Relaxed point defects in BaZn3S4 (P3121)

Each is one defect in a periodic cell, named by the atoms that it adds and removes. Nearby atoms may have rearranged, and its site needn't be the most stable one. Unless it was free, the lattice is the bulk crystal's, which may come from another functional.

One S vacancy (Ba9S35Zn27, charge +2), loosely relaxed in r2SCAN+rVV10:
71
Lattice="9.5025 5.4863 0 0 10.9725 0 0 0 15.429" pbc="T T T"
S 7.806 8.004 0.805
S 1.487 8.051 0.799
Zn 0.645 5.937 1.344
Zn 3.39 10.764 1.417
Zn 7.036 5.932 1.465
S 1.748 4.243 2.537
S 8.074 11.588 2.515
S 4.951 6.148 2.611
Zn 0.826 9.361 2.633
Zn 7.284 9.418 2.564
S 4.949 9.746 2.63
S 1.611 11.577 2.567
S 8.06 15.216 2.595
Zn 3.911 4.224 3.069
Zn 7.295 13.341 3.812
Zn 0.898 2.41 3.862
Zn 4.117 7.901 3.865
S 1.852 8.187 4.337
S 5.004 13.649 4.251
S 8.163 8.224 4.358
Ba 0.305 5.479 5.148
Ba 3.445 10.948 5.141
Ba 6.755 5.483 5.205
S 1.843 2.736 5.968
S 5.011 8.238 5.995
S 8.178 13.699 5.952
Zn 4.096 3.029 6.48
Zn 0.925 8.544 6.502
Zn 7.241 8.577 6.543
S 4.939 12.093 7.628
Zn 0.859 1.509 7.734
S 4.911 4.83 7.7
S 1.767 6.665 7.681
Zn 4.057 6.993 7.714
S 1.727 10.333 7.736
S 8.091 10.357 7.74
Zn 7.227 12.504 7.717
S 8.056 6.688 7.785
Zn 0.639 5.09 8.939
Zn 3.789 10.521 8.919
Zn 6.909 5.063 8.99
S 1.438 2.967 9.456
S 4.63 8.413 9.484
S 7.777 13.944 9.47
Ba 4.535 2.916 10.132
Ba 1.42 8.499 10.271
Ba 7.733 8.573 10.303
S 3.028 11.18 11.099
S 9.372 11.206 11.099
S 6.092 5.589 11.262
Zn 1.634 2.021 11.593
Zn 4.765 7.5 11.64
Zn 7.953 12.978 11.607
S 2.867 3.673 12.847
Zn 1.392 5.47 12.829
S 9.179 7.367 12.846
Zn 4.592 11.011 12.795
S 5.998 12.871 12.84
S 9.207 14.659 12.827
Zn 7.818 5.529 12.925
S 2.832 7.3 12.88
S 6.001 9.18 12.859
Zn 5.092 4.041 13.19
Zn 1.667 8.994 14.035
Zn 7.957 9.026 14.071
S 3.075 10.811 14.62
S 9.4 10.757 14.63
S 6.287 5.229 14.714
Ba 1.413 2.436 15.397
Ba 4.619 7.854 15.393
Ba 7.757 13.438 15.382

One S vacancy (Ba9S35Zn27, charge -2), loosely relaxed in r2SCAN+rVV10:
71
Lattice="9.5025 5.4863 0 0 10.9725 0 0 0 15.429" pbc="T T T"
Ba 1.304 2.452 0.072
Ba 4.479 7.868 0.066
Ba 7.688 13.322 0.105
S 1.317 8.12 0.725
Zn 1.514 5.744 0.771
S 7.683 7.938 0.832
S 4.439 2.643 0.935
Zn 6.831 5.81 1.41
Zn 3.746 11.431 1.403
Zn 3.021 4.375 2.146
Zn 7.295 9.439 2.639
Zn 0.852 9.459 2.584
S 4.962 9.794 2.565
S 1.757 11.591 2.619
S 8.18 11.564 2.608
S 8.046 15.219 2.607
S 4.779 6.008 2.682
Zn 1.657 2.804 3.605
Zn 4.148 7.918 3.781
Zn 7.219 13.21 3.859
S 1.891 8.24 4.301
S 8.373 8.206 4.299
S 5.063 13.671 4.391
Ba 0.462 5.446 5.033
Ba 6.693 5.446 5.115
Ba 3.573 10.997 5.149
S 1.95 2.754 6.021
S 5.074 8.237 5.957
S 8.254 13.712 5.984
Zn 7.365 8.56 6.35
Zn 4.208 3.042 6.496
Zn 0.986 8.553 6.466
Zn 0.921 1.538 7.708
S 1.805 6.675 7.694
S 8.118 6.689 7.708
Zn 4.11 7.03 7.704
S 1.772 10.339 7.734
S 8.124 10.337 7.676
Zn 7.284 12.506 7.714
S 4.944 4.862 7.763
S 4.983 12.143 7.794
Zn 0.639 5.062 8.89
Zn 6.972 5.098 8.943
Zn 3.796 10.562 8.967
S 1.434 2.958 9.513
S 4.602 8.443 9.501
S 7.774 13.951 9.501
Ba 4.551 3.055 10.317
Ba 1.377 8.524 10.282
Ba 7.717 8.538 10.277
S 9.329 11.208 11.043
S 6.181 5.71 11.115
S 2.999 11.182 11.117
Zn 1.589 1.992 11.684
Zn 4.736 7.458 11.665
Zn 7.908 12.971 11.663
Zn 1.289 5.451 12.847
S 2.781 3.659 12.858
Zn 7.664 5.456 12.901
S 2.756 7.298 12.861
S 9.11 7.283 12.873
S 5.945 9.116 12.854
Zn 4.54 10.966 12.869
S 5.951 12.799 12.894
S 9.119 14.628 12.852
Zn 7.874 8.913 14.121
Zn 1.6 9.057 14.055
Zn 4.681 3.448 14.209
S 6.138 5.22 14.647
S 9.247 10.729 14.564
S 3.043 10.787 14.625

One S vacancy (Ba9S35Zn27, charge -1, atomic moments summing to 0.5 μB), loosely relaxed in r2SCAN+rVV10:
71
Lattice="9.5025 5.4863 0 0 10.9725 0 0 0 15.429" pbc="T T T"
Ba 1.313 2.395 0.013
Ba 4.524 7.919 0.034
Ba 7.696 13.339 0.072
S 7.695 7.907 0.822
S 1.391 8.037 0.784
S 4.386 2.687 0.92
Zn 0.979 5.726 1.309
Zn 6.791 5.776 1.388
Zn 3.779 11.446 1.39
Zn 2.971 4.274 2.321
S 4.699 6.002 2.609
Zn 0.874 9.441 2.573
Zn 7.332 9.425 2.585
S 5.012 9.822 2.56
S 1.759 11.594 2.59
S 8.274 11.551 2.563
S 8.063 15.216 2.578
Zn 1.369 2.647 3.7
Zn 4.143 7.926 3.74
Zn 7.262 13.264 3.822
S 8.398 8.211 4.273
S 1.898 8.257 4.317
S 5.067 13.673 4.338
Ba 0.482 5.47 5.09
Ba 6.67 5.454 5.089
Ba 3.592 10.997 5.144
S 5.108 8.239 5.908
S 1.958 2.763 6.008
S 8.251 13.71 5.958
Zn 7.387 8.566 6.366
Zn 4.234 3.043 6.466
Zn 0.977 8.572 6.482
Zn 0.927 1.545 7.711
S 4.95 4.871 7.734
S 1.823 6.701 7.713
S 8.13 6.686 7.672
Zn 4.137 7.051 7.679
S 1.777 10.354 7.729
S 8.142 10.351 7.676
Zn 7.286 12.517 7.71
S 4.989 12.149 7.768
Zn 0.648 5.098 8.927
Zn 6.979 5.1 8.922
Zn 3.802 10.568 8.954
S 1.444 2.979 9.493
S 4.619 8.454 9.482
S 7.793 13.958 9.492
Ba 4.567 3.058 10.298
Ba 1.394 8.54 10.299
Ba 7.729 8.536 10.255
S 6.188 5.719 11.089
S 3.012 11.192 11.106
S 9.331 11.209 11.084
Zn 1.596 2 11.644
Zn 4.755 7.476 11.648
Zn 7.916 12.986 11.656
S 2.783 3.665 12.842
S 9.118 7.289 12.844
S 5.968 9.144 12.839
Zn 1.31 5.466 12.872
Zn 7.672 5.463 12.871
S 2.786 7.294 12.87
Zn 4.533 10.973 12.864
S 5.959 12.801 12.903
S 9.13 14.629 12.878
Zn 7.893 8.924 14.106
Zn 1.604 8.994 14.087
Zn 4.689 3.454 14.165
S 6.141 5.224 14.618
S 9.313 10.696 14.634
S 3.044 10.752 14.636

One Ba vacancy (Ba8S36Zn27, charge -2), loosely relaxed in r2SCAN+rVV10:
71
Lattice="9.5025 5.4863 0 0 10.9725 0 0 0 15.429" pbc="T T T"
Ba 1.42 2.457 0.014
Ba 4.581 7.984 0.041
Ba 7.744 13.43 0.016
S 1.433 8.007 0.79
S 7.797 7.991 0.798
S 4.611 13.531 0.795
Zn 0.639 5.897 1.387
Zn 6.915 5.902 1.407
Zn 3.797 11.457 1.511
S 1.715 11.586 2.524
S 8.083 11.592 2.549
Zn 4.087 4.022 2.579
S 1.77 4.278 2.582
S 4.895 6.203 2.592
Zn 0.925 9.44 2.611
Zn 7.23 9.416 2.585
S 4.967 9.841 2.592
S 8.102 15.261 2.581
Zn 7.256 13.373 3.809
Zn 1.027 2.31 3.883
Zn 4.087 8.177 3.917
S 1.829 8.149 4.288
S 8.219 8.213 4.325
S 5.019 13.7 4.254
Ba 0.332 5.492 5.128
Ba 6.621 5.488 5.137
S 1.827 2.821 5.99
S 5.021 8.241 6.02
S 8.212 13.726 5.953
Zn 4.086 2.787 6.355
Zn 1.015 8.648 6.399
Zn 7.254 8.569 6.465
Zn 0.925 1.526 7.67
S 4.891 4.77 7.69
S 1.768 6.699 7.699
S 8.101 6.688 7.7
Zn 4.087 6.95 7.7
S 8.081 10.35 7.73
S 4.967 12.103 7.68
Zn 7.228 12.525 7.7
S 1.713 10.353 7.751
Zn 3.795 10.489 8.767
Zn 0.638 5.078 8.898
Zn 6.911 5.074 8.877
S 1.434 2.964 9.484
S 4.614 8.415 9.481
S 7.797 13.955 9.484
Ba 4.576 2.99 10.231
Ba 1.415 8.527 10.265
Ba 7.738 8.52 10.267
S 6.194 5.694 11.089
S 3.053 11.179 11.059
S 9.361 11.196 11.089
Zn 1.635 1.968 11.625
Zn 4.781 7.475 11.638
Zn 7.947 12.983 11.629
S 2.832 3.674 12.816
S 6.003 9.16 12.834
S 9.174 14.646 12.847
Zn 1.363 5.486 12.856
Zn 7.709 5.483 12.854
S 2.825 7.305 12.88
S 9.166 7.303 12.855
Zn 4.518 10.969 12.853
S 5.994 12.789 12.868
Zn 4.785 3.497 14.064
Zn 1.641 9.006 14.081
Zn 7.952 8.963 14.08
S 6.199 5.267 14.628
S 9.361 10.745 14.627
S 3.055 10.763 14.652

One Ba vacancy (Ba8S36Zn27, charge -1, atomic moments summing to 0.7 μB), loosely relaxed in r2SCAN+rVV10:
71
Lattice="9.5025 5.4863 0 0 10.9725 0 0 0 15.429" pbc="T T T"
Ba 4.581 7.979 0.023
Ba 7.743 13.431 -0.001
S 1.429 8.008 0.799
S 7.791 7.987 0.799
S 4.603 13.527 0.793
Zn 0.642 5.887 1.367
Zn 6.91 5.894 1.396
Zn 3.791 11.438 1.476
S 1.718 11.587 2.524
S 8.083 11.588 2.547
Zn 4.089 4.017 2.573
S 1.775 4.283 2.585
S 4.893 6.203 2.597
Zn 0.928 9.44 2.615
Zn 7.238 9.409 2.579
S 4.971 9.849 2.602
S 8.105 15.267 2.582
Zn 7.275 13.367 3.805
Zn 1.031 2.308 3.882
Zn 4.097 8.176 3.926
S 1.839 8.167 4.298
S 8.228 8.221 4.328
S 5.035 13.708 4.251
Ba 0.339 5.493 5.148
Ba 6.639 5.496 5.148
S 8.204 13.721 5.948
S 1.831 2.808 5.985
S 5.026 8.233 6.023
Zn 4.089 2.793 6.365
Zn 1.01 8.652 6.413
Zn 7.261 8.574 6.48
Zn 0.924 1.526 7.676
S 4.895 4.769 7.681
S 1.762 6.698 7.696
S 8.097 6.683 7.698
Zn 4.079 6.943 7.706
S 8.086 10.35 7.733
S 4.964 12.095 7.67
Zn 7.225 12.517 7.705
S 1.712 10.357 7.754
Zn 3.797 10.491 8.781
Zn 0.639 5.086 8.917
Zn 6.912 5.073 8.889
S 1.426 2.964 9.481
S 4.607 8.411 9.476
S 7.79 13.951 9.479
Ba 4.573 2.986 10.228
Ba 1.412 8.527 10.266
Ba 7.734 8.525 10.266
S 6.19 5.699 11.092
S 3.05 11.181 11.065
S 9.359 11.202 11.097
Zn 1.625 1.966 11.623
Zn 4.774 7.476 11.638
Zn 7.942 12.986 11.629
S 2.828 3.673 12.811
S 6.002 9.159 12.833
Zn 4.526 10.971 12.847
S 9.172 14.65 12.846
Zn 1.367 5.487 12.854
Zn 7.709 5.486 12.854
S 2.821 7.311 12.888
S 9.161 7.306 12.86
S 5.991 12.794 12.87
Zn 4.779 3.5 14.053
Zn 1.631 9.005 14.082
Zn 7.949 8.965 14.076
S 6.197 5.269 14.63
S 9.362 10.745 14.626
S 3.059 10.762 14.647
Ba 1.418 2.461 15.425

One Zn vacancy (Ba9S36Zn26, charge -2), relaxed in r2SCAN+rVV10:
71
Lattice="9.5025 5.4863 0 0 10.9725 0 0 0 15.429" pbc="T T T"
Ba 7.675 13.373 0.008
Ba 1.554 2.307 0.072
Ba 4.558 8.096 0.077
S 4.616 13.494 0.734
S 1.396 7.994 0.782
S 7.835 7.985 0.864
Zn 6.931 5.892 1.338
Zn 0.641 5.867 1.361
Zn 4.075 3.904 2.448
S 1.756 4.269 2.611
S 4.903 6.084 2.555
Zn 7.135 9.395 2.629
Zn 0.927 9.462 2.566
S 4.917 9.775 2.627
S 8.082 11.56 2.576
S 8.091 15.247 2.558
S 1.723 11.59 2.657
Zn 7.252 13.37 3.747
Zn 0.864 2.333 3.804
Zn 4.184 7.933 3.769
S 1.882 8.179 4.317
S 5.022 13.753 4.317
S 8.162 8.242 4.387
Ba 3.55 10.996 5.036
Ba 0.353 5.474 5.124
Ba 6.683 5.49 5.113
S 8.198 13.721 5.929
S 1.853 2.764 5.971
S 5.011 8.224 5.998
Zn 0.958 8.566 6.432
Zn 4.096 3.082 6.466
Zn 7.242 8.571 6.522
Zn 0.919 1.542 7.713
S 4.913 4.868 7.727
S 1.762 6.692 7.716
S 8.112 6.685 7.713
Zn 4.069 7.037 7.744
S 1.757 10.345 7.693
S 8.071 10.365 7.746
S 4.943 12.177 7.678
Zn 7.238 12.54 7.695
Zn 0.623 5.085 8.94
Zn 6.954 5.097 8.933
Zn 3.798 10.568 8.894
S 1.447 2.978 9.485
S 4.625 8.465 9.506
S 7.792 13.958 9.465
Ba 4.575 3.044 10.285
Ba 1.411 8.541 10.295
Ba 7.753 8.53 10.312
S 3.042 11.209 11.04
S 6.208 5.722 11.09
S 9.354 11.207 11.095
Zn 7.901 12.965 11.631
Zn 1.644 2.005 11.658
Zn 4.802 7.498 11.696
S 2.841 3.684 12.82
S 5.949 12.805 12.838
S 9.131 14.609 12.825
Zn 1.371 5.469 12.868
Zn 7.74 5.49 12.856
S 2.823 7.289 12.863
S 9.192 7.298 12.874
S 6.032 9.168 12.857
Zn 4.49 10.957 12.893
Zn 1.62 9.009 14.024
Zn 4.774 3.562 14.148
Zn 7.982 8.918 14.145
S 6.208 5.35 14.581
S 3.003 10.693 14.589
S 9.374 10.714 14.628

One Zn vacancy (Ba9S36Zn26, charge -1, atomic moments summing to 0.7 μB), relaxed in r2SCAN+rVV10:
71
Lattice="9.5025 5.4863 0 0 10.9725 0 0 0 15.429" pbc="T T T"
Ba 1.492 2.323 0.061
Ba 4.562 8.08 0.065
S 4.624 13.564 0.734
S 1.401 8.007 0.777
S 7.816 7.978 0.846
Zn 0.642 5.873 1.361
Zn 6.949 5.88 1.352
Zn 4.047 3.914 2.517
S 4.904 6.085 2.539
S 1.75 4.271 2.605
Zn 7.145 9.386 2.632
Zn 0.939 9.458 2.563
S 4.926 9.756 2.616
S 1.728 11.605 2.627
S 8.076 11.563 2.562
S 8.106 15.243 2.558
Zn 0.868 2.323 3.814
Zn 4.183 7.922 3.788
Zn 7.272 13.363 3.772
S 1.886 8.191 4.31
S 5.034 13.749 4.319
S 8.168 8.239 4.385
Ba 3.544 10.992 5.046
Ba 0.346 5.477 5.135
Ba 6.695 5.489 5.129
S 8.201 13.719 5.937
S 1.851 2.763 5.964
S 5.013 8.22 5.996
Zn 0.96 8.567 6.44
Zn 4.091 3.083 6.478
Zn 7.243 8.571 6.529
Zn 0.915 1.54 7.711
S 4.915 4.869 7.726
S 1.765 6.69 7.71
S 8.11 6.685 7.716
Zn 4.068 7.035 7.746
S 1.757 10.348 7.692
S 8.072 10.364 7.747
S 4.942 12.173 7.674
Zn 7.236 12.535 7.702
Zn 0.624 5.087 8.94
Zn 6.953 5.097 8.939
Zn 3.798 10.565 8.894
S 1.444 2.977 9.481
S 4.624 8.463 9.508
S 7.79 13.958 9.468
Ba 4.569 3.039 10.267
Ba 1.412 8.538 10.281
Ba 7.75 8.529 10.305
S 3.038 11.21 11.047
S 6.197 5.715 11.103
S 9.352 11.211 11.099
Zn 1.622 1.997 11.637
Zn 7.914 12.979 11.625
Zn 4.796 7.499 11.686
S 2.816 3.686 12.815
S 5.958 12.802 12.842
S 9.147 14.627 12.832
Zn 1.361 5.488 12.865
Zn 7.723 5.478 12.855
S 2.826 7.3 12.875
S 9.182 7.287 12.885
S 6.027 9.169 12.856
Zn 4.489 10.952 12.883
Zn 1.636 9.031 14.026
Zn 4.755 3.542 14.07
Zn 7.97 8.923 14.124
S 6.199 5.298 14.615
S 3.038 10.721 14.624
S 9.383 10.7 14.638
Ba 7.732 13.369 15.416

One interstitial S atom (Ba9S37Zn27, charge -2), loosely relaxed in r2SCAN+rVV10:
73
Lattice="9.5025 5.4863 0 0 10.9725 0 0 0 15.429" pbc="T T T"
Ba 1.491 2.529 0.004
Ba 4.586 7.891 0.025
Ba 7.771 13.413 0.019
S 3.123 5.222 0.08
S 7.849 8.021 0.842
S 1.388 8.12 0.778
S 4.744 13.337 0.872
Zn 1.035 5.811 1.062
Zn 7.043 5.915 1.411
Zn 3.789 11.311 1.354
Zn 3.929 4.138 2.212
Zn 0.87 9.435 2.602
Zn 7.282 9.487 2.574
S 4.957 9.763 2.603
S 1.734 11.585 2.566
S 8.137 11.611 2.592
S 1.664 4.235 2.748
S 5.068 6.129 2.733
S 8.093 15.246 2.664
Zn 4.144 7.905 3.822
Zn 7.162 13.304 3.788
Zn 0.904 2.358 3.86
S 1.881 8.218 4.334
S 4.96 13.758 4.301
S 8.151 8.192 4.36
Ba 3.539 11 5.113
Ba 6.713 5.433 5.217
Ba 0.31 5.483 5.157
S 1.849 2.725 5.995
S 5.023 8.258 6
S 8.193 13.687 5.959
Zn 4.128 3.061 6.453
Zn 0.937 8.544 6.479
Zn 7.273 8.556 6.508
Zn 0.892 1.517 7.716
S 1.781 6.661 7.694
Zn 4.08 7.018 7.723
S 1.762 10.334 7.706
S 4.938 12.147 7.699
Zn 7.234 12.512 7.718
S 4.898 4.844 7.76
S 8.094 6.679 7.751
S 8.073 10.338 7.761
Zn 0.636 5.065 8.941
Zn 3.804 10.55 8.938
Zn 6.943 5.075 8.968
S 1.453 2.938 9.457
S 4.654 8.445 9.473
S 7.79 13.933 9.481
Ba 4.603 3.004 10.294
Ba 1.407 8.507 10.253
Ba 7.768 8.521 10.326
S 6.215 5.703 11.127
S 3.055 11.144 11.094
S 9.402 11.174 11.086
Zn 1.624 1.945 11.603
Zn 4.794 7.487 11.645
Zn 7.954 12.907 11.658
S 2.839 3.588 12.695
S 2.801 7.342 12.768
S 9.211 14.611 12.792
Zn 1.448 5.426 12.918
Zn 7.786 5.449 12.857
S 9.2 7.278 12.876
S 6.008 9.136 12.852
Zn 4.615 11.016 12.875
S 6.004 12.846 12.859
Zn 1.66 9.003 14.044
Zn 7.951 8.917 14.093
Zn 4.585 3.753 14.329
S 9.262 10.76 14.539
S 3.056 10.768 14.598
S 6.394 5.24 14.674

One interstitial S atom (Ba9S37Zn27, charge -1, atomic moments summing to 0.7 μB), loosely relaxed in r2SCAN+rVV10:
73
Lattice="9.5025 5.4863 0 0 10.9725 0 0 0 15.429" pbc="T T T"
Ba 1.47 2.501 0.01
S 3.085 5.264 0.008
Ba 4.62 7.959 0.004
Ba 7.785 13.424 0.013
S 7.837 8.013 0.836
S 1.406 8.142 0.797
S 4.718 13.379 0.877
Zn 0.977 5.861 1.123
Zn 7.011 5.908 1.385
Zn 3.798 11.31 1.351
Zn 4.052 3.862 2.587
S 4.95 6.055 2.61
Zn 0.865 9.464 2.608
Zn 7.279 9.478 2.57
S 4.955 9.75 2.611
S 1.755 11.594 2.567
S 8.18 11.593 2.563
S 8.083 15.26 2.648
S 1.762 4.25 2.715
Zn 0.916 2.367 3.829
Zn 4.11 7.859 3.791
Zn 7.273 13.31 3.788
S 1.863 8.222 4.328
S 8.173 8.201 4.341
S 5.04 13.679 4.377
Ba 3.525 10.958 5.138
Ba 0.335 5.479 5.15
Ba 6.679 5.462 5.169
S 1.853 2.72 5.977
S 5.025 8.219 5.961
S 8.196 13.705 5.964
Zn 4.094 3.056 6.511
Zn 0.936 8.555 6.485
Zn 7.271 8.563 6.491
Zn 0.891 1.526 7.72
S 4.906 4.852 7.745
S 1.774 6.673 7.697
S 8.094 6.679 7.715
Zn 4.074 7.024 7.717
S 1.753 10.339 7.725
S 8.073 10.343 7.742
S 4.937 12.146 7.707
Zn 7.232 12.514 7.718
Zn 0.63 5.072 8.933
Zn 3.8 10.555 8.946
Zn 6.951 5.085 8.955
S 1.456 2.955 9.465
S 4.64 8.445 9.473
S 7.788 13.941 9.478
Ba 4.598 3.022 10.292
Ba 1.415 8.505 10.274
Ba 7.762 8.516 10.306
S 6.22 5.71 11.12
S 3.051 11.166 11.1
S 9.351 11.192 11.068
Zn 1.622 1.962 11.614
Zn 4.791 7.484 11.646
Zn 7.92 12.948 11.655
S 2.83 3.636 12.732
Zn 1.361 5.436 12.842
Zn 7.794 5.456 12.845
S 2.81 7.304 12.821
S 6.013 9.154 12.831
S 9.212 14.61 12.802
S 9.196 7.292 12.876
Zn 4.603 11.016 12.867
S 5.978 12.863 12.887
Zn 7.947 8.926 14.089
Zn 1.661 9.003 14.055
Zn 4.663 3.699 14.276
S 6.38 5.257 14.649
S 3.059 10.775 14.603
S 9.281 10.757 14.56

One interstitial Ba atom (Ba10S36Zn27, charge +2), loosely relaxed in r2SCAN+rVV10:
73
Lattice="9.5025 5.4863 0 0 10.9725 0 0 0 15.429" pbc="T T T"
Ba 1.236 2.132 0.002
Ba 3.112 5.374 0.003
Ba 4.821 8.335 0
Ba 7.736 13.387 0.006
S 7.761 8.003 0.794
S 4.544 13.532 0.779
S 1.469 7.951 0.859
Zn 6.931 5.874 1.337
Zn 3.785 11.42 1.426
Zn 0.409 5.917 1.543
S 4.87 6.101 2.529
S 1.707 4.223 2.557
Zn 0.874 9.4 2.642
Zn 7.21 9.365 2.64
S 1.758 11.544 2.632
S 7.938 11.576 2.599
S 8.082 15.254 2.559
Zn 4.064 3.86 2.744
S 4.931 9.826 2.671
Zn 4.077 7.896 3.813
Zn 7.292 13.407 3.85
Zn 0.928 2.343 3.866
S 8.191 8.183 4.338
S 1.841 8.188 4.351
S 5.04 13.664 4.394
Ba 0.333 5.474 5.162
Ba 6.665 5.479 5.159
Ba 3.504 10.949 5.225
S 5.018 8.211 5.949
S 1.856 2.748 5.977
S 8.197 13.733 5.975
Zn 0.933 8.564 6.521
Zn 7.253 8.568 6.491
Zn 4.084 3.078 6.551
Zn 0.885 1.523 7.717
S 4.909 4.864 7.743
S 1.771 6.68 7.696
S 8.095 6.676 7.677
Zn 4.064 7.021 7.715
S 8.07 10.353 7.71
S 4.932 12.16 7.727
Zn 7.225 12.514 7.717
S 1.739 10.342 7.763
Zn 0.633 5.069 8.882
Zn 6.958 5.088 8.92
Zn 3.799 10.555 8.944
S 1.463 2.975 9.457
S 4.612 8.441 9.485
S 7.806 13.961 9.46
Ba 7.737 8.507 10.216
Ba 4.584 3.016 10.27
Ba 1.422 8.511 10.277
S 9.324 11.195 11.041
S 6.177 5.678 11.089
S 3.001 11.18 11.097
Zn 1.578 1.974 11.571
Zn 4.808 7.469 11.622
Zn 7.973 13.017 11.587
Zn 1.315 5.45 12.696
Zn 7.714 5.455 12.794
S 9.131 7.29 12.804
S 6.049 9.174 12.769
Zn 4.514 10.918 12.796
S 6.064 12.657 12.837
S 2.815 3.592 12.88
S 2.857 7.26 12.905
S 9.181 14.623 12.881
Zn 4.931 3.31 13.893
Zn 8.006 8.985 14.007
Zn 1.635 8.927 14.102
S 6.164 5.241 14.581
S 3.059 10.715 14.644
S 9.454 10.695 14.663

One interstitial Ba atom (Ba10S36Zn27, charge +1, atomic moments summing to 0.5 μB), loosely relaxed in r2SCAN+rVV10:
73
Lattice="9.5025 5.4863 0 0 10.9725 0 0 0 15.429" pbc="T T T"
Ba 1.268 2.188 0.006
Ba 3.086 5.333 0.003
Ba 4.792 8.284 0.005
Ba 7.748 13.408 0.004
S 7.778 8.004 0.804
S 4.555 13.518 0.793
S 1.471 7.977 0.853
Zn 6.936 5.89 1.337
Zn 3.79 11.404 1.408
Zn 0.435 5.93 1.531
S 4.877 6.094 2.544
S 1.719 4.237 2.591
Zn 0.879 9.407 2.625
Zn 7.208 9.367 2.623
S 1.758 11.544 2.63
S 7.959 11.578 2.608
S 8.082 15.26 2.569
Zn 4.064 3.857 2.742
S 4.931 9.819 2.675
Zn 0.922 2.356 3.831
Zn 4.078 7.892 3.797
Zn 7.287 13.409 3.838
S 1.836 8.179 4.345
S 8.184 8.19 4.345
S 5.039 13.664 4.407
Ba 0.331 5.467 5.176
Ba 6.66 5.482 5.155
Ba 3.497 10.948 5.211
S 5.012 8.21 5.95
S 1.846 2.739 5.97
S 8.195 13.734 5.97
Zn 0.934 8.56 6.509
Zn 7.247 8.564 6.494
Zn 4.071 3.073 6.552
Zn 0.883 1.525 7.718
S 4.903 4.861 7.741
S 1.769 6.675 7.698
S 8.092 6.67 7.682
Zn 4.063 7.022 7.716
S 8.066 10.35 7.716
S 4.937 12.157 7.723
Zn 7.229 12.517 7.717
S 1.733 10.339 7.756
Zn 0.635 5.057 8.884
Zn 6.95 5.088 8.93
Zn 3.797 10.553 8.939
S 1.458 2.961 9.467
S 4.614 8.44 9.482
S 7.804 13.961 9.463
Ba 7.742 8.499 10.227
Ba 4.577 3.014 10.263
Ba 1.423 8.504 10.281
S 9.322 11.192 11.031
S 6.172 5.674 11.094
S 3.013 11.174 11.091
Zn 1.595 1.967 11.609
Zn 4.801 7.473 11.635
Zn 7.976 13.014 11.597
Zn 1.315 5.44 12.696
S 2.821 3.601 12.846
Zn 7.716 5.461 12.812
S 9.13 7.288 12.807
S 6.048 9.171 12.761
Zn 4.519 10.915 12.812
S 6.056 12.675 12.83
S 2.847 7.264 12.891
S 9.183 14.624 12.867
Zn 4.928 3.333 13.908
Zn 7.994 8.98 14.024
Zn 1.645 8.943 14.098
S 6.183 5.256 14.584
S 3.052 10.73 14.63
S 9.44 10.697 14.649

One interstitial Zn atom (Ba9S36Zn28, charge +2), relaxed in r2SCAN+rVV10:
73
Lattice="9.5025 5.4863 0 0 10.9725 0 0 0 15.429" pbc="T T T"
S 1.476 8.025 0.782
S 7.766 8.003 0.763
S 4.661 13.404 0.842
Zn 0.718 5.891 1.223
Zn 3.553 11.25 1.199
Zn 6.948 5.902 1.337
S 8.031 11.634 2.545
Zn 4.049 3.988 2.563
S 1.752 4.317 2.553
S 4.917 6.142 2.562
Zn 7.286 9.334 2.559
Zn 0.922 9.429 2.562
S 4.942 9.875 2.562
S 1.721 11.606 2.557
Zn 5.7 12.125 2.554
S 8.137 15.308 2.561
Zn 0.934 2.435 3.775
Zn 4.078 7.82 3.898
Zn 7.526 13.53 3.907
S 1.849 8.233 4.33
S 8.21 8.257 4.345
S 5.103 13.649 4.264
Ba 6.723 5.541 5.147
Ba 0.372 5.499 5.167
Ba 3.426 10.955 5.202
S 1.87 2.753 5.921
S 5.045 8.272 5.954
S 8.232 13.782 6.033
Zn 0.98 8.573 6.539
Zn 7.283 8.608 6.526
Zn 4.037 3.057 6.615
Zn 0.887 1.564 7.716
S 4.954 4.865 7.674
S 1.802 6.678 7.684
S 8.101 6.711 7.697
Zn 4.09 7.03 7.712
S 8.107 10.385 7.725
S 4.945 12.158 7.676
S 1.735 10.376 7.756
Zn 7.233 12.52 7.755
Zn 0.649 5.104 8.946
Zn 6.984 5.098 8.94
Zn 3.799 10.575 8.937
S 1.486 2.994 9.453
S 4.643 8.467 9.451
S 7.804 13.959 9.474
Ba 4.598 3.045 10.277
Ba 1.435 8.516 10.264
Ba 7.754 8.551 10.268
S 6.188 5.712 11.085
S 3.035 11.21 11.074
S 9.375 11.201 11.092
Zn 1.617 2.01 11.608
Zn 4.781 7.491 11.598
Zn 7.962 12.979 11.611
Zn 1.396 5.466 12.824
Zn 7.72 5.506 12.813
S 9.159 7.325 12.841
S 5.994 9.16 12.818
Zn 4.566 10.973 12.79
S 9.18 14.672 12.776
S 2.845 3.646 12.868
S 2.836 7.284 12.851
S 6.023 12.773 12.87
Zn 4.858 3.514 13.947
Zn 1.61 8.946 14.002
Zn 7.95 9.001 14.015
S 2.973 10.754 14.511
S 6.208 5.251 14.618
S 9.356 10.766 14.589
Ba 7.846 13.505 15.333
Ba 1.369 2.458 15.391
Ba 4.582 7.931 15.369
